Relaxed surfaces of PtSi (Pnma)

Miller indices refer to the conventional cell with roughly a = 5.6 Å, b = 3.6 Å, c = 5.9 Å. A slab's termination, or an adsorbate's site, needn't be the most stable one. Unless it was free, the lattice is the bulk crystal's, which may come from another functional.

A (011) slab with C added as an adsorbate (CPt24Si24), relaxed in RPBE with the first 24 atoms held:
49
Lattice="5.6843 7.0413 0 -5.6843 7.0413 0 0 0 22.5408" pbc="T T F"
Si 1.009 4.306 5.959
Si -3.852 7.826 5.959
Si 1.833 7.826 5.959
Si 1.009 11.347 5.959
Pt 0 2.211 6.878
Pt -2.842 5.731 6.878
Pt 2.842 5.731 6.878
Pt 0 9.252 6.878
Pt 0.046 6.361 7.064
Pt -2.889 9.882 7.064
Pt 2.796 9.882 7.064
Pt 0.046 13.403 7.064
Si -1.036 4.288 7.839
Si -1.806 7.809 7.839
Si 3.878 7.809 7.839
Si -1.036 11.329 7.839
Si 1.013 2.621 8.981
Si -3.855 6.142 8.981
Si 1.829 6.142 8.981
Si 1.013 9.662 8.981
Pt 0.04 0.526 9.846
Pt -2.882 4.047 9.846
Pt 2.802 4.047 9.846
Pt 0.04 7.567 9.846
Pt -2.805 8.143 10.049
Pt -0.054 4.636 10.066
Pt 2.858 8.137 10.076
Pt -0.018 11.678 10.093
Si -1.049 2.55 10.91
Si -1.784 6.101 11.013
Si 3.94 6.084 10.978
Si -1.09 9.613 10.976
Si 1.857 4.355 12.138
Si -4.645 7.85 12.194
Si 0.967 7.883 12.157
Si 1.767 11.431 12.209
Pt 2.822 9.291 12.785
Pt -0.063 5.812 12.919
Pt -2.785 9.26 12.898
Pt 0.072 2.939 12.986
Pt 2.854 6.398 13.073
Pt -0.047 10.005 13.088
Pt -0.02 12.906 13.131
Pt -2.845 6.385 13.204
Si -1.764 4.3 14.043
Si -1.001 7.895 14.048
Si 4.566 7.946 14.012
Si -1.895 11.348 14.05
C -1.527 2.586 14.658
